Relaxed surfaces of CaAgP (P63/mmc)

Miller indices refer to the conventional cell with roughly a = 4.3 Å, c = 7.8 Å. A slab's termination, or an adsorbate's site, needn't be the most stable one. Unless it was free, the lattice is the bulk crystal's, which may come from another functional.

A (0001) slab (8 Ag, 8 Ca and 8 P atoms), relaxed in r2SCAN:
24
Lattice="4.3228 0 0 0 7.4873 0 0 0 30.4682" pbc="T T F"
Ca 0 7.312 7.968
P 2.161 1.226 9.153
Ag 0 2.611 9.181
Ag 2.161 6.193 9.649
P 0 5.029 9.741
Ca 2.161 3.612 11.28
Ca 0 0.101 11.476
Ag 0 4.998 13.113
P 0 2.505 13.282
Ag 2.161 1.274 13.433
P 2.161 6.276 13.352
Ca 2.161 3.881 15.18
Ca 0 7.351 15.289
Ag 0 2.47 17.035
P 0 4.955 17.117
P 2.161 1.239 17.186
Ag 2.161 6.233 17.355
Ca 2.161 3.643 18.992
Ca 0 0.132 19.188
P 2.161 6.202 20.727
Ag 0 5.038 20.819
Ag 2.161 1.132 21.287
P 0 2.518 21.315
Ca 2.161 3.919 22.5

A (0001) slab (4 Ag, 4 Ca and 4 P atoms), relaxed in r2SCAN with the first 6 atoms held:
12
Lattice="4.3228 0 0 -2.1614 3.7437 0 0 0 28.5372" pbc="T T F"
P 2.161 1.248 11.372
Ag 0 2.496 11.372
Ca 0 0 13.303
Ag 2.161 1.248 15.234
P 0 2.496 15.234
Ca 0 0 17.165
Ag 2.161 1.248 7.271
P 0 2.496 7.678
Ca 0 0 9.29
Ag 0 2.496 19.141
P 2.161 1.248 19.269
Ca 0 0 21.019

A (10-12) slab (10 Ag, 10 Ca and 10 P atoms), relaxed in r2SCAN:
30
Lattice="4.3228 0 0 0 10.7574 0 0 0 26.6682" pbc="T T F"
Ag 2.161 0.151 7.504
P 0 5.895 7.731
Ca 2.161 7.782 7.888
Ca 0 2.691 8.195
Ag 2.161 4.838 8.31
P 0 10.473 8.317
Ag 0 8.586 10.028
P 2.161 3.155 10.192
Ca 0 5.514 10.617
Ca 2.161 0.094 10.679
P 2.161 7.893 11.089
Ag 0 2.357 11.171
Ag 2.161 6.092 12.829
P 0 0.681 12.987
Ca 2.161 2.94 13.334
Ca 0 8.319 13.334
P 0 5.2 13.681
Ag 2.161 10.546 13.839
Ag 0 3.524 15.497
P 2.161 8.745 15.579
Ca 2.161 5.787 15.989
Ca 0 0.367 16.051
P 2.161 2.726 16.476
Ag 0 8.053 16.641
Ag 2.161 1.043 18.358
P 0 6.166 18.351
Ca 0 3.189 18.473
Ca 2.161 8.857 18.78
P 0 10.743 18.938
Ag 2.161 5.73 19.164

A (11-24) slab (16 Ag, 16 Ca and 16 P atoms), relaxed in r2SCAN:
48
Lattice="7.4873 0 0 0 11.5935 0 0 0 25.1002" pbc="T T F"
P 6.261 2.385 7.559
P 1.226 8.182 7.559
Ca 7.188 5.005 7.728
Ca 0.299 10.802 7.728
Ag 1.139 2.069 7.787
Ag 6.348 7.866 7.787
Ag 5.11 0.498 8.683
Ag 2.377 6.294 8.683
P 2.653 0.612 8.978
Ca 3.941 3.414 8.958
P 4.834 6.409 8.978
Ca 3.547 9.211 8.958
P 1.205 4.812 10.348
P 6.282 10.608 10.348
Ca 7.279 1.992 10.465
Ca 0.209 7.788 10.465
Ag 6.195 4.998 10.607
Ag 1.292 10.795 10.607
Ca 3.923 0.299 11.741
Ag 2.437 3.102 11.691
Ca 3.565 6.096 11.741
Ag 5.051 8.898 11.691
P 4.92 3.253 11.889
P 2.567 9.05 11.889
P 1.177 1.553 13.211
P 6.311 7.35 13.211
Ag 6.18 1.705 13.409
Ca 0.179 4.507 13.359
Ag 1.307 7.501 13.409
Ca 7.308 10.304 13.359
Ag 5.036 5.604 14.493
Ag 2.452 11.401 14.493
Ca 3.535 2.814 14.635
Ca 3.952 8.611 14.635
P 2.539 5.791 14.752
P 4.949 11.588 14.752
Ca 0.197 1.392 16.142
P 6.397 4.194 16.123
Ca 7.29 7.189 16.142
P 1.091 9.991 16.123
Ag 1.366 4.309 16.417
Ag 6.121 10.105 16.417
Ag 4.883 2.737 17.313
Ag 2.604 8.534 17.313
Ca 4.043 5.598 17.372
Ca 3.444 11.395 17.372
P 2.518 2.421 17.542
P 4.97 8.217 17.542

A (11-20) slab (20 Ag, 20 Ca and 20 P atoms), relaxed in r2SCAN:
60
Lattice="7.4873 0 0 0 15.4482 0 0 0 23.6656" pbc="T T F"
Ag 7.481 7.792 6.795
Ag 0.006 11.658 6.789
Ag 0.038 0.058 6.894
Ag 0.019 3.932 6.872
P 5.98 5.856 7.237
P 1.507 9.724 7.212
P 1.526 2.003 7.315
P 6 13.592 7.27
Ca 3.741 7.793 7.678
Ca 3.75 11.671 7.679
Ca 3.779 0.087 7.766
Ca 3.753 3.929 7.755
P 4.981 9.733 9.521
P 2.498 5.874 9.592
Ag 5.077 5.876 9.643
Ag 2.409 9.735 9.621
P 2.526 13.594 9.559
Ag 2.425 2.004 9.716
P 5.01 2.016 9.722
Ca 0.004 7.789 9.684
Ca 0.014 11.676 9.67
Ag 5.09 13.573 9.683
Ca 7.467 0.129 9.799
Ca 0.008 3.941 9.772
Ca 3.733 7.812 11.749
Ag 6.153 9.74 11.743
Ca 3.71 3.965 11.833
Ag 1.308 5.895 11.832
P 6.29 5.861 11.788
P 1.176 9.732 11.766
Ca 3.74 11.631 11.793
Ag 1.366 13.561 11.775
P 6.333 13.605 11.815
Ca 3.801 0.062 11.85
P 1.238 2.014 11.889
Ag 6.215 2.13 11.986
Ca 0.117 -0.001 13.874
Ag 5.003 5.921 13.871
Ca 7.398 7.848 13.896
Ag 2.392 9.672 13.915
Ca 0.016 11.63 13.891
Ag 2.418 2.002 14.048
P 4.967 9.735 13.966
P 2.536 13.531 14.009
Ag 5.114 13.517 13.957
P 2.475 5.869 14.057
P 4.99 2.005 14.176
Ca 0.069 4.216 14.217
Ca 3.77 7.805 15.897
Ca 3.718 11.578 15.883
Ca 3.766 15.394 15.944
Ag 6.632 2.074 16.023
Ca 3.764 4.001 15.974
P 5.949 5.886 16.216
P 1.523 9.654 16.338
P 1.555 1.747 16.427
P 5.951 13.4 16.378
Ag 7.483 7.737 16.758
Ag 7.486 11.519 16.794
Ag 0.216 15.059 16.808

A (10-11) slab (20 Ag, 20 Ca and 20 P atoms), relaxed in r2SCAN:
60
Lattice="8.6456 0 0 2.1614 8.5835 0 0 0 31.8642" pbc="T T F"
Ag 2.118 0.947 7.994
Ca 8.669 3.441 8.034
Ag 6.31 1.155 8.055
P 4.232 0.317 8.822
P 8.548 0.763 8.84
Ca 4.425 6.706 9.283
Ca 8.54 6.899 9.328
P 6.574 4.672 9.484
P 2.059 4.815 9.491
Ag 4.295 3.877 10.25
Ca 2.091 1.851 10.932
Ag 8.656 4.238 10.88
Ca 6.557 1.884 10.996
Ag 2.167 8.095 11.036
Ag 6.46 8.22 11.225
P 4.288 7.601 12.272
P 8.651 7.664 12.268
Ca 2.31 5.293 12.527
Ca 6.325 5.317 12.514
P 4.32 3.025 12.748
P 8.65 2.968 12.961
Ag 2.222 2.458 13.984
Ag 6.427 2.523 14.022
Ca 8.6 0.202 14.194
Ca 4.367 0.197 14.319
Ag 8.647 6.425 14.419
Ag 4.308 6.57 14.574
P 2.134 5.974 15.626
P 6.496 5.954 15.6
Ca 4.292 3.717 15.946
Ca 8.677 3.653 15.919
P 2.189 1.397 16.238
P 6.473 1.416 16.265
Ag 8.66 0.8 17.29
Ag 4.322 0.945 17.446
Ca 8.601 7.174 17.545
Ca 4.369 7.168 17.67
Ag 6.542 4.847 17.842
Ag 2.101 4.913 17.88
P 4.318 4.402 18.903
P 8.649 4.345 19.116
Ca 2.013 2.078 19.337
Ca 6.643 2.054 19.351
P 6.479 8.29 19.596
P 2.196 8.353 19.593
Ag 8.67 7.734 20.639
Ag 4.318 7.859 20.828
Ca 2.232 5.52 20.932
Ca 6.411 5.487 20.868
Ag 4.313 3.133 20.984
Ag 8.673 3.493 21.614
P 2.264 2.555 22.373
P 6.394 2.698 22.38
Ca 4.428 0.472 22.536
Ca 8.544 0.665 22.581
P 4.42 6.607 23.024
P 8.737 7.054 23.042
Ca 4.299 3.929 23.83
Ag 6.659 6.216 23.81
Ag 2.205 6.423 23.871

A (10-13) slab (20 Ag, 20 Ca and 20 P atoms), relaxed in r2SCAN:
60
Lattice="8.6456 0 0 2.1614 13.6307 0 0 0 25.6271" pbc="T T F"
Ca 8.641 0.374 7.62
Ag 8.643 3.326 7.709
Ag 4.323 2.441 7.75
P 2.058 2.254 8.373
P 6.586 2.257 8.385
Ca 2.237 5.207 8.848
Ca 6.408 5.216 8.838
P 2.156 8.438 8.957
P 6.49 8.435 8.958
Ag 8.647 7.265 9.296
Ag 4.321 7.339 9.365
Ca 4.345 10.332 9.529
Ca 8.63 10.298 9.533
Ag 4.406 13.623 9.637
Ag 8.559 13.616 9.64
P 2.16 12.567 10.055
P 6.481 12.731 10.593
Ca 4.318 2.076 10.823
Ca 8.651 2.134 10.773
P 4.324 5.284 10.912
P 8.646 5.262 10.882
Ag 6.481 4.245 11.673
Ag 2.165 4.26 11.698
Ca 2.14 7.482 11.703
Ca 6.506 7.464 11.707
Ag 2.164 10.64 11.694
Ag 6.485 10.576 11.808
P 4.31 9.713 12.656
P 8.66 9.71 12.651
Ca 4.323 12.735 12.814
Ca 8.646 12.735 12.814
P 2.174 2.126 12.971
P 6.47 2.128 12.976
Ag 8.645 1.262 13.819
Ag 4.32 1.199 13.933
Ca 4.345 4.357 13.924
Ca 8.623 4.375 13.92
Ag 4.319 7.579 13.929
Ag 8.649 7.594 13.954
P 2.16 6.554 14.715
P 6.484 6.577 14.745
Ca 2.166 9.762 14.804
Ca 6.479 9.704 14.854
P 2.165 12.739 15.035
P 6.486 12.903 15.572
Ag 4.24 11.846 15.99
Ag 8.733 11.853 15.988
Ca 2.139 1.507 16.098
Ca 6.499 1.541 16.094
Ag 2.163 4.499 16.262
Ag 6.482 4.574 16.331
P 4.328 3.4 16.67
P 8.64 3.403 16.669
Ca 4.247 6.631 16.779
Ca 8.722 6.622 16.789
P 8.544 9.581 17.242
P 4.427 9.585 17.254
Ag 6.486 8.512 17.918
Ag 2.161 9.397 17.877
Ca 6.489 11.465 18.007

A (11-22) slab (12 Ag, 12 Ca and 12 P atoms), relaxed in r2SCAN:
36
Lattice="7.4873 0 0 0 8.8515 0 0 0 26.3367" pbc="T T F"
P 6.114 4.393 7.404
Ag 0.947 3.818 7.785
Ag 7.324 6.401 8.123
Ca 0.345 1.073 8.697
Ca 3.792 5.551 8.651
Ag 5.132 2.858 9.149
P 2.587 2.917 9.376
P 1.577 7.529 9.357
Ca 3.718 0.211 10.445
Ca 7.326 4.633 10.485
P 6.257 1.801 11.151
P 4.98 6.386 11.283
Ag 1.272 2.023 11.38
Ag 2.46 6.297 11.376
Ca 3.815 3.591 12.134
Ca 7.463 7.999 12.072
Ag 5.07 0.765 13.106
P 1.179 5.164 13.142
P 2.565 0.927 13.194
Ag 6.161 5.327 13.231
Ca 7.416 2.5 14.202
Ca 3.768 6.944 14.265
Ag 2.471 4.068 14.956
Ag 1.284 8.646 14.961
P 6.251 8.557 15.054
P 4.974 4.291 15.186
Ca 3.905 1.458 15.851
Ca 0.026 5.88 15.892
P 1.156 3.174 16.961
P 2.166 7.414 16.979
Ag 6.099 3.233 17.188
Ca 3.398 5.018 17.639
Ca 7.439 0.541 17.686
Ag 3.907 8.542 18.214
Ag 2.797 2.274 18.552
P 5.117 1.699 18.933

A (11-23) slab (28 Ag, 28 Ca and 28 P atoms), relaxed in r2SCAN:
84
Lattice="10.7574 0 0 -5.2113 14.0386 0 0 0 26.608" pbc="T T F"
Ca 2.653 0.643 7.722
P -1.93 5.939 7.886
P -4.68 12.947 7.953
Ag 10.275 1.078 8.247
Ag 7.695 8.008 8.177
Ca 5.276 6.29 8.548
Ca 2.718 13.332 8.598
P -0.143 13.477 8.575
Ag 2.986 3.931 8.849
P 2.445 6.261 8.81
Ag 0.051 7.354 8.779
Ag 0.26 11.132 8.953
Ca -0.042 4.329 9.209
Ca -2.785 11.12 9.2
Ag 7.627 4.335 9.351
Ag 4.901 11.242 9.353
P 5.963 9.009 9.588
P 8.557 2.021 9.656
Ca 5.549 1.997 10.062
Ca 2.788 8.808 10.062
P 2.452 2.078 10.283
P -0.039 9.262 10.443
Ag -1.8 13.791 10.476
Ca -2.288 6.955 10.855
Ca -4.988 13.945 10.893
P 5.986 4.93 11.164
P 3.399 11.982 11.202
Ag 5.316 7.33 11.381
Ag 7.876 0.331 11.458
Ca 2.818 5.3 11.66
Ca 0.342 12.121 11.81
Ag 0.705 2.883 11.91
Ag -1.931 9.858 11.958
P -0.155 5.256 12.061
P -2.764 12.211 12.1
Ca 8.298 3.264 12.367
Ca 5.671 10.201 12.392
Ag 5.105 3.305 12.804
Ag 2.535 10.279 12.81
P 5.975 0.957 12.948
P 3.472 7.985 12.951
Ca 2.94 1.092 13.304
Ca 0.335 8.111 13.304
P -0.095 1.226 13.66
P -2.803 8.237 13.657
Ag -1.865 5.942 13.798
Ag -4.435 12.917 13.804
Ca 5.756 6.021 14.215
Ca 3.129 12.958 14.241
P 3.434 4.011 14.508
P 0.825 10.966 14.547
Ag 2.601 6.364 14.65
Ag -0.036 13.339 14.698
Ca 0.327 4.101 14.798
Ca -2.148 10.922 14.948
Ag 8.763 1.852 15.15
Ag 6.111 8.892 15.227
P 8.028 4.239 15.406
P 5.441 11.292 15.444
Ca 5.657 2.277 15.715
Ca 2.957 9.267 15.753
Ag 2.47 2.431 16.132
P 0.709 6.959 16.165
P 3.429 0.105 16.325
Ca 0.332 0.186 16.546
Ca -2.119 7.414 16.546
P 8.081 0.162 16.952
P 5.464 7.212 17.02
Ag 6.526 4.98 17.255
Ag 3.8 11.887 17.257
Ca 3.455 5.102 17.408
Ca 0.712 11.893 17.399
Ag 0.41 5.089 17.655
Ag 0.618 8.868 17.829
P -1.775 9.961 17.798
Ag -2.316 12.291 17.759
P 0.813 2.745 18.033
Ca 8.709 2.889 18.01
Ca 6.151 9.932 18.06
Ag 6.363 1.105 18.361
Ag 3.732 8.213 18.431
P 5.35 3.275 18.655
P 2.6 10.283 18.722
Ca 3.228 1.54 18.886
